Relaxed surfaces of RhMn2O6 (P42/mnm)

Miller indices refer to the conventional cell with roughly a = 4.4 Å, c = 8.8 Å. A slab's termination, or an adsorbate's site, needn't be the most stable one. Unless it was free, the lattice is the bulk crystal's, which may come from another functional.

A (110) slab (16 Mn, 48 O and 8 Rh atoms, net moment 4 μB), relaxed in r2SCAN:
72
Lattice="6.2561 0 0 0 8.7966 0 0 0 26.2191" pbc="T T F"
O 0 0 7.228
O 0 2.919 7.17
O 0 5.878 7.17
Mn 0 1.448 8.335
O 1.909 1.573 8.271
O 4.347 1.573 8.271
O 1.968 4.398 8.327
O 4.288 4.398 8.327
O 1.909 7.223 8.271
O 4.347 7.223 8.271
Mn 0 7.348 8.335
Rh 3.128 0 8.411
Rh 0 4.398 8.378
Mn 3.128 2.928 8.553
Mn 3.128 5.869 8.553
O 0 0 9.602
O 0 2.876 9.646
O 0 5.92 9.646
O 3.128 0 10.335
O 3.128 2.865 10.328
O 3.128 5.932 10.328
Rh 0 0 11.507
O 1.251 1.528 11.535
O 5.005 1.528 11.535
Mn 0 2.921 11.498
O 1.194 4.398 11.533
O 5.062 4.398 11.533
Mn 0 5.876 11.498
O 1.251 7.269 11.535
O 5.005 7.269 11.535
Mn 3.128 1.458 11.575
Rh 3.128 4.398 11.579
Mn 3.128 7.339 11.575
O 3.128 0 12.744
O 3.128 2.87 12.811
O 3.128 5.927 12.811
O 0 2.87 13.408
O 0 5.927 13.408
O 0 0 13.475
Mn 0 1.458 14.644
Rh 0 4.398 14.64
Mn 0 7.339 14.644
Rh 3.128 0 14.712
O 1.877 1.528 14.685
O 4.379 1.528 14.685
Mn 3.128 2.921 14.721
O 1.934 4.398 14.687
O 4.322 4.398 14.687
Mn 3.128 5.876 14.721
O 1.877 7.269 14.685
O 4.379 7.269 14.685
O 0 0 15.884
O 0 2.865 15.891
O 0 5.932 15.891
O 3.128 0 16.617
O 3.128 2.876 16.573
O 3.128 5.92 16.573
Mn 0 2.928 17.666
Mn 0 5.869 17.666
Rh 0 0 17.808
Rh 3.128 4.398 17.841
Mn 3.128 1.448 17.885
O 1.219 1.573 17.948
O 5.037 1.573 17.948
O 1.16 4.398 17.892
O 5.096 4.398 17.892
O 1.219 7.223 17.948
O 5.037 7.223 17.948
Mn 3.128 7.348 17.885
O 3.128 0 18.991
O 3.128 2.919 19.049
O 3.128 5.878 19.049

A (210) slab (24 Mn, 72 O and 12 Rh atoms, net moment 1.5 μB), relaxed in r2SCAN with the first 48 atoms held:
108
Lattice="8.7966 0 0 0 9.8918 0 0 0 26.7989" pbc="T T F"
O 1.528 2.773 11.127
O 4.398 2.825 11.144
O 7.268 2.773 11.127
O 2.87 7.319 11.327
O 5.926 7.319 11.327
O 0 7.301 11.379
Rh 0 3.957 11.521
Mn 2.924 3.957 11.521
Mn 5.873 3.957 11.521
O 0 0.612 11.663
O 2.87 0.595 11.715
O 5.926 0.595 11.715
O 1.528 5.14 11.916
O 4.398 5.088 11.898
O 7.268 5.14 11.916
Mn 1.475 6.924 12.51
Rh 4.398 6.924 12.51
Mn 7.322 6.924 12.51
O 1.528 8.708 13.105
O 7.268 8.708 13.105
O 4.398 8.761 13.122
O 2.87 3.362 13.305
O 5.926 3.362 13.305
O 0 3.345 13.357
Rh 0 0 13.5
Mn 2.924 0 13.5
Mn 5.873 0 13.5
O 0 6.547 13.642
O 2.87 6.53 13.694
O 5.926 6.53 13.694
O 4.398 1.131 13.877
O 1.528 1.183 13.894
O 7.268 1.183 13.894
Mn 1.475 2.968 14.489
Rh 4.398 2.968 14.489
Mn 7.322 2.968 14.489
O 1.528 4.752 15.083
O 4.398 4.804 15.101
O 7.268 4.752 15.083
O 0 9.28 15.336
O 2.87 9.297 15.284
O 5.926 9.297 15.284
Rh 0 5.935 15.478
Mn 2.924 5.935 15.478
Mn 5.873 5.935 15.478
O 0 2.59 15.62
O 2.87 2.573 15.672
O 5.926 2.573 15.672
O 1.557 0.977 7.03
O 7.239 0.977 7.03
O 4.398 0.95 7.106
O 2.914 5.353 7.401
O 5.883 5.353 7.401
O 0 5.351 7.461
Mn 2.956 1.919 7.649
Mn 5.841 1.919 7.649
Rh 0 1.992 7.612
O 1.554 3.218 7.846
O 7.242 3.218 7.846
O 4.398 3.143 7.884
Rh 4.398 4.944 8.53
Mn 1.447 4.964 8.494
Mn 7.35 4.964 8.494
O 1.57 6.822 9.03
O 7.226 6.822 9.03
O 4.398 6.869 9.077
O 0 1.358 9.38
O 2.864 1.404 9.36
O 5.932 1.404 9.36
Rh 0 7.922 9.564
Mn 2.934 7.885 9.644
Mn 5.863 7.885 9.644
O 0 4.572 9.709
O 2.88 4.57 9.756
O 5.916 4.57 9.756
O 1.559 9.122 9.832
O 4.398 9.075 9.829
O 7.238 9.122 9.832
Mn 1.478 0.994 10.548
Rh 4.398 0.996 10.536
Mn 7.318 0.994 10.548
O 4.398 7.049 15.82
O 1.533 7.111 15.876
O 7.264 7.111 15.876
Mn 1.441 8.862 16.519
Rh 4.398 8.875 16.47
Mn 7.356 8.862 16.519
O 1.574 0.756 17.225
O 4.398 0.83 17.228
O 7.223 0.756 17.225
O 0 5.304 17.287
O 2.858 5.332 17.254
O 5.939 5.332 17.254
Rh 0 1.947 17.45
Mn 2.936 1.985 17.365
Mn 5.86 1.985 17.365
O 0 8.519 17.584
O 2.916 8.468 17.615
O 5.881 8.468 17.615
O 1.557 3.038 18.057
O 4.398 3.042 18.057
O 7.24 3.038 18.057
Mn 1.439 4.822 18.449
Mn 7.357 4.822 18.449
Rh 4.398 4.936 18.456
O 0 4.737 19.556
O 2.839 4.896 19.573
O 5.958 4.896 19.573

A (211) slab (24 Mn, 72 O and 12 Rh atoms, net moment 4 μB), relaxed in r2SCAN:
108
Lattice="9.8918 0 0 -3.9567 9.0163 0 0 0 26.9706" pbc="T T F"
O 4.949 6.775 7.139
O 1.223 2.449 7.526
O 5.382 3.603 7.824
O 3.066 4.92 7.779
Mn 5.102 8.095 8.213
Mn 2.148 3.631 8.308
O -3.031 8.236 8.406
O 5.36 0.817 8.553
Rh 2.056 0.884 8.629
Rh 4.863 5.267 8.568
O 8.511 0.643 8.717
O 3.287 2.376 8.722
O 6.814 5.494 9.138
O 1.395 7.037 9.148
Mn 5.082 2.462 9.273
O -0.785 8.407 9.267
Mn -1.987 7.012 9.43
O 4.511 7.025 9.494
O 6.864 2.71 9.7
O 1.396 4.075 9.769
O -0.837 5.659 9.882
Mn 1.027 8.691 9.915
O 4.614 4.096 10.148
Mn 7.856 4.191 10.062
O 1.285 1.26 10.371
Rh 7.972 1.245 10.46
O -0.765 2.894 10.481
Rh 0.999 5.875 10.582
O 2.788 8.723 10.557
O 4.604 1.339 10.76
O -2.595 7.471 11.031
O 2.842 5.941 11.207
Mn 0.972 2.956 11.258
Mn 3.953 7.456 11.262
O 5.155 8.874 11.287
O 0.563 7.579 11.419
O 7.314 4.49 11.727
O 2.761 3.135 11.789
Mn 3.981 4.571 11.849
Mn 0.984 0.098 11.882
O 5.096 6.098 11.937
O 0.558 4.581 12.056
O 7.32 1.724 12.353
O 2.764 0.162 12.463
Rh 3.96 1.73 12.504
Rh 6.918 6.247 12.545
O 0.6 1.77 12.635
O 5.142 3.305 12.583
O 3.364 7.906 12.96
O -1.133 6.383 13.126
O 5.143 0.341 13.237
Mn 6.91 3.342 13.208
Mn 0.007 7.903 13.157
O -3.366 8.002 13.346
O 3.366 4.921 13.625
O -1.186 3.566 13.734
Mn 6.938 0.565 13.763
Mn -0.007 5.02 13.813
O 1.133 6.54 13.845
O 6.527 5.017 14.011
O 3.357 2.136 14.336
O 8.706 0.601 14.388
Rh 2.974 6.676 14.426
Rh -0.004 2.177 14.467
O 1.193 3.745 14.508
O 6.528 2.183 14.617
O -0.558 8.343 14.914
O 4.796 6.825 15.034
Mn 2.973 3.809 15.088
Mn 5.911 8.352 15.121
O 1.196 0.772 15.182
O 2.578 8.433 15.244
O -0.563 5.345 15.552
Mn 2.984 0.951 15.713
O 4.736 4.049 15.684
Mn 5.939 5.467 15.708
O -2.842 6.982 15.763
O 2.595 5.452 15.94
O -0.647 2.568 16.21
O 7.104 4.2 16.414
Rh -0.999 7.048 16.388
O 4.722 1.012 16.49
Rh 5.877 2.662 16.511
O 2.672 2.647 16.6
O 5.277 8.827 16.822
Mn 2.036 8.732 16.908
Mn -1.027 4.232 17.055
O 0.837 7.265 17.089
O -1.396 8.848 17.201
O 6.985 1.197 17.27
Mn 1.987 5.911 17.541
O 5.381 5.898 17.477
Mn 8.767 1.445 17.697
O 0.785 4.517 17.704
O -1.395 5.886 17.822
O 3.078 7.429 17.833
O 0.669 1.531 18.248
Rh 1.901 3.023 18.342
O 5.337 3.264 18.254
O 8.489 3.09 18.417
Rh 5.029 7.657 18.402
O 3.031 4.687 18.565
Mn 1.808 0.276 18.663
Mn 4.79 4.828 18.758
O 8.466 0.304 19.146
O -3.066 8.003 19.192
O 2.734 1.458 19.445
O 4.943 6.148 19.832

A (100) slab (12 Mn, 36 O and 6 Rh atoms), relaxed in r2SCAN:
54
Lattice="4.4237 0 0 0 8.7966 0 0 0 27.1636" pbc="T T F"
O 0.709 1.562 7.14
O 0.709 7.235 7.14
O 0.762 4.398 7.175
Rh 0.029 0 8.047
Mn 0.117 2.963 8.084
Mn 0.117 5.834 8.084
O 3.425 1.538 8.794
O 3.498 4.398 8.804
O 3.425 7.259 8.794
O 1.287 2.875 9.439
O 1.287 5.922 9.439
O 1.298 0 9.471
Mn 2.254 1.476 10.245
Mn 2.254 7.32 10.245
Rh 2.245 4.398 10.26
O 3.124 0 11.037
O 3.176 2.867 11.083
O 3.176 5.93 11.083
O 0.954 1.53 11.632
O 0.954 7.267 11.632
O 0.9 4.398 11.679
Rh 0.032 0 12.471
Mn 0.036 2.924 12.478
Mn 0.036 5.873 12.478
O 3.532 1.526 13.316
O 3.571 4.398 13.29
O 3.532 7.27 13.316
O 1.32 2.872 13.848
O 1.32 5.925 13.848
O 1.359 0 13.874
Mn 2.248 1.474 14.686
Rh 2.244 4.398 14.693
Mn 2.248 7.322 14.686
O 3.112 0 15.485
O 3.166 2.869 15.532
O 3.166 5.928 15.532
O 0.964 1.531 16.081
O 0.912 4.398 16.127
O 0.964 7.265 16.081
Rh 0.033 0 16.904
Mn 0.042 2.922 16.919
Mn 0.042 5.875 16.919
O 3.499 1.524 17.725
O 3.51 4.398 17.693
O 3.499 7.273 17.725
O 1.286 0 18.36
O 1.213 2.86 18.37
O 1.213 5.936 18.37
Mn 2.328 1.436 19.08
Rh 2.241 4.398 19.117
Mn 2.328 7.361 19.08
O 2.974 0 19.989
O 2.921 2.837 20.024
O 2.921 5.96 20.024
